Relaxed structures: Pm-3m VTc(100) on P42/mnm SnO2(110)

5 cells of VTc(100) on 2 of SnO2(110), with [02-1] along [001]; the film is strained by +0.1% and −4.5% in the plane and +1.2% along its normal. The learned potential PET-MAD placed the film on the substrate, for up to three pairs of terminations. DFT then relaxed up to 6 Å on each side of the interface, with the rest of the substrate held and the rest of the film rigid, and the same atoms of each slab alone.

The interface (48 O, 24 Sn, 20 Tc and 20 V atoms), relaxed in r2SCAN+rVV10:
112
Lattice="6.4097 0 0 0 6.7203 0 0 0 44.8" pbc="T T F"
O 3.204 0 6.707
O 6.409 0 6.707
O 1.602 2.111 7.88
O 4.807 2.111 7.88
O 1.602 4.6 7.878
O 4.806 4.6 7.878
Sn 1.602 6.716 7.873
Sn 4.807 6.716 7.873
Sn 3.204 3.356 8.143
Sn 6.409 3.356 8.143
O 0.001 6.716 9.32
O 3.206 6.716 9.32
O -0.001 3.359 10.136
O 3.204 3.359 10.136
O 1.603 1.313 11.414
O 4.807 1.313 11.414
O 1.602 5.403 11.415
O 4.807 5.403 11.415
Sn 0 6.718 11.367
Sn 3.205 6.718 11.367
Sn 1.602 3.358 11.456
Sn 4.807 3.358 11.456
O 0 3.36 12.713
O 3.205 3.36 12.713
O 0 0 13.461
O 3.205 0 13.461
Sn 1.602 0 14.767
Sn 4.807 0 14.767
O 1.602 2.054 14.767
O 4.807 2.054 14.767
Sn 0 3.36 14.767
Sn 3.205 3.36 14.767
O 1.602 4.666 14.767
O 4.807 4.666 14.767
O 0 0 16.073
O 3.205 0 16.073
O 0 3.36 16.821
O 3.205 3.36 16.821
Sn 0 0 18.127
Sn 3.205 0 18.127
O 1.602 1.306 18.127
O 4.807 1.306 18.127
Sn 1.602 3.36 18.127
Sn 4.807 3.36 18.127
O 1.602 5.414 18.127
O 4.807 5.414 18.127
O 0 3.36 19.433
O 3.205 3.36 19.433
O 0 0 20.181
O 3.205 0 20.181
O 1.599 2.091 21.406
O 4.803 2.09 21.45
Sn 1.599 0.036 21.487
Sn 4.804 0.026 21.494
Sn 0 3.358 21.468
Sn 3.198 3.358 21.469
O 4.803 4.673 21.534
O 1.601 4.683 21.581
O -0.001 0.21 22.774
O 3.192 0.242 22.787
O 0.027 3.08 23.579
O 3.166 3.101 23.594
O 4.765 5.399 24.192
O 1.574 5.497 24.375
Sn 4.811 3.512 24.729
Sn 1.597 3.539 24.836
Sn 3.22 6.643 24.858
Sn 6.327 6.619 24.851
O 1.589 1.845 25.906
O 6.372 4.203 26.004
O 3.199 4.222 26.149
O 4.572 2.096 26.16
V 5.034 0.777 27.497
V 3.843 3.056 27.639
V 2.83 5.49 27.634
V 1.361 1.686 27.72
V 0.006 4.455 27.819
Tc 0.691 6.433 29.102
Tc 3.245 1.037 29.151
Tc 5.808 2.401 29.188
Tc 1.938 3.733 29.207
Tc 4.533 5.101 29.181
V 5.173 0.378 30.716
V 3.88 3.061 30.737
V 2.596 5.762 30.731
V 1.319 1.71 30.756
V 0.044 4.415 30.78
Tc 3.241 1.046 32.209
Tc 5.805 2.394 32.213
Tc 1.959 3.738 32.216
Tc 4.521 5.087 32.212
Tc 0.676 6.428 32.195
V 5.164 0.376 33.776
V 1.318 1.72 33.776
V 3.882 3.064 33.776
V 0.036 4.408 33.776
V 2.6 5.752 33.776
Tc 3.242 1.049 35.248
Tc 5.806 2.393 35.248
Tc 1.96 3.737 35.248
Tc 4.524 5.081 35.248
Tc 0.678 6.425 35.248
V 5.165 0.378 36.842
V 1.319 1.722 36.842
V 3.883 3.066 36.842
V 0.037 4.41 36.842
V 2.601 5.754 36.842
Tc 3.244 1.054 38.183
Tc 5.808 2.398 38.183
Tc 1.962 3.742 38.183
Tc 4.526 5.087 38.183
Tc 0.68 6.431 38.183

The strained slab of Pm-3m VTc(100) alone (20 Tc and 20 V atoms), relaxed in r2SCAN+rVV10:
40
Lattice="6.4097 0 0 0 6.7203 0 0 0 24" pbc="T T F"
V 5.136 0.397 6.773
V 1.29 1.741 6.773
V 3.854 3.085 6.773
V 0.008 4.429 6.773
V 2.572 5.773 6.773
Tc 3.213 1.069 8.132
Tc 5.776 2.413 8.132
Tc 1.931 3.757 8.132
Tc 4.494 5.101 8.132
Tc 0.649 6.445 8.132
V 5.135 0.397 9.728
V 1.29 1.741 9.728
V 3.853 3.085 9.728
V 0.008 4.429 9.728
V 2.572 5.773 9.728
Tc 3.213 1.069 11.194
Tc 5.776 2.413 11.194
Tc 1.931 3.757 11.194
Tc 4.495 5.101 11.194
Tc 0.649 6.445 11.194
V 5.135 0.397 12.764
V 1.29 1.741 12.764
V 3.853 3.085 12.764
V 0.007 4.429 12.764
V 2.571 5.773 12.764
Tc 3.214 1.07 14.235
Tc 5.777 2.414 14.235
Tc 1.932 3.758 14.235
Tc 4.495 5.102 14.235
Tc 0.65 6.446 14.235
V 5.136 0.399 15.829
V 1.291 1.742 15.829
V 3.854 3.087 15.829
V 0.009 4.431 15.829
V 2.573 5.775 15.829
Tc 3.216 1.075 17.17
Tc 5.779 2.419 17.17
Tc 1.934 3.763 17.17
Tc 4.497 5.107 17.17
Tc 0.652 6.452 17.17

The interface (48 O, 24 Sn, 20 Tc and 20 V atoms), relaxed in r2SCAN+rVV10:
112
Lattice="6.4097 0 0 0 6.7203 0 0 0 44.8" pbc="T T F"
O 3.204 0 6.767
O 6.409 0 6.767
O 1.602 2.111 7.94
O 4.807 2.111 7.94
O 1.602 4.6 7.937
O 4.806 4.6 7.937
Sn 1.602 6.716 7.932
Sn 4.807 6.716 7.932
Sn 3.204 3.356 8.203
Sn 6.409 3.356 8.203
O 0.001 6.716 9.38
O 3.206 6.716 9.38
O -0.001 3.359 10.196
O 3.204 3.359 10.196
Sn 0 6.718 11.426
Sn 3.205 6.718 11.426
O 1.603 1.313 11.473
O 4.807 1.313 11.473
Sn 1.602 3.358 11.516
Sn 4.807 3.358 11.516
O 1.602 5.403 11.474
O 4.807 5.403 11.474
O 0 3.36 12.772
O 3.205 3.36 12.772
O 0 0 13.52
O 3.205 0 13.52
Sn 1.602 0 14.826
Sn 4.807 0 14.826
O 1.602 2.054 14.826
O 4.807 2.054 14.826
Sn 0 3.36 14.826
Sn 3.205 3.36 14.826
O 1.602 4.666 14.826
O 4.807 4.666 14.826
O 0 0 16.132
O 3.205 0 16.132
O 0 3.36 16.88
O 3.205 3.36 16.88
Sn 0 0 18.186
Sn 3.205 0 18.186
O 1.602 1.306 18.186
O 4.807 1.306 18.186
Sn 1.602 3.36 18.186
Sn 4.807 3.36 18.186
O 1.602 5.414 18.186
O 4.807 5.414 18.186
O 0 3.36 19.492
O 3.205 3.36 19.492
O 0 0 20.241
O 3.205 0 20.241
O 1.61 2.054 21.526
Sn 0.004 3.352 21.489
Sn 3.2 3.368 21.49
O 1.595 4.667 21.526
Sn 1.602 0 21.562
Sn 4.807 0 21.607
O 4.8 2.054 21.551
O 4.814 4.666 21.551
O 0.036 0.034 22.929
O 3.168 6.687 22.928
O 0.026 3.328 23.507
O 3.177 3.392 23.508
Sn 4.806 3.361 24.728
O 4.737 1.351 24.792
Sn 1.601 3.359 24.767
O 4.875 5.371 24.791
Sn 6.372 0.055 25.05
Sn 3.242 6.665 25.048
O 1.667 1.345 25.126
O 1.538 5.373 25.126
O 6.403 3.173 26.067
O 3.208 3.552 26.075
Tc 0.984 1.198 27.518
Tc 2.232 5.492 27.508
Tc 4.806 6.705 27.778
Tc 3.442 2.714 27.851
Tc 6.176 3.978 27.853
V 2.873 0.653 29.076
V 5.432 1.987 29.13
V 4.188 4.696 29.133
V 0.338 6.033 29.074
V 1.604 3.342 29.189
Tc 0.966 1.322 30.689
Tc 2.244 5.364 30.689
Tc 4.81 6.703 30.724
Tc 3.535 2.667 30.756
Tc 6.085 4.018 30.758
V 2.886 0.658 32.175
V 5.452 1.994 32.181
V 1.605 3.342 32.194
V 4.168 4.691 32.182
V 0.324 6.026 32.175
Tc 0.964 1.326 33.749
Tc 3.527 2.671 33.749
Tc 6.091 4.014 33.749
Tc 2.246 5.359 33.749
Tc 4.809 6.703 33.749
V 2.885 0.655 35.221
V 5.448 2 35.221
V 1.603 3.344 35.221
V 4.166 4.688 35.221
V 0.321 6.032 35.221
Tc 0.961 1.327 36.805
Tc 3.525 2.671 36.805
Tc 6.089 4.016 36.805
Tc 2.243 5.36 36.805
Tc 4.807 6.704 36.805
V 2.892 0.655 38.15
V 5.456 1.999 38.15
V 1.61 3.343 38.15
V 4.174 4.687 38.15
V 0.328 6.032 38.15

The strained slab of Pm-3m VTc(100) alone (20 Tc and 20 V atoms), relaxed in r2SCAN+rVV10:
40
Lattice="6.4097 0 0 0 6.7203 0 0 0 24" pbc="T T F"
Tc 0.97 1.343 6.831
Tc 3.54 2.668 6.828
Tc 6.074 4.003 6.828
Tc 2.235 5.333 6.831
Tc 4.809 6.697 6.83
V 2.882 0.649 8.15
V 5.449 1.991 8.158
V 1.602 3.337 8.16
V 4.165 4.682 8.157
V 0.323 6.024 8.15
Tc 0.962 1.321 9.772
Tc 3.525 2.664 9.772
Tc 6.089 4.01 9.773
Tc 2.242 5.353 9.772
Tc 4.807 6.697 9.769
V 2.885 0.648 11.222
V 5.449 1.993 11.225
V 1.602 3.337 11.226
V 4.165 4.681 11.224
V 0.32 6.026 11.221
Tc 0.961 1.321 12.799
Tc 3.525 2.665 12.799
Tc 6.089 4.009 12.799
Tc 2.243 5.353 12.799
Tc 4.807 6.697 12.799
V 2.882 0.65 14.271
V 5.446 1.994 14.271
V 1.6 3.338 14.271
V 4.164 4.682 14.271
V 0.318 6.026 14.271
Tc 0.959 1.322 15.855
Tc 3.522 2.666 15.855
Tc 6.086 4.01 15.855
Tc 2.24 5.354 15.855
Tc 4.804 6.698 15.855
V 2.889 0.65 17.2
V 5.453 1.994 17.2
V 1.608 3.338 17.2
V 4.171 4.682 17.2
V 0.326 6.026 17.2
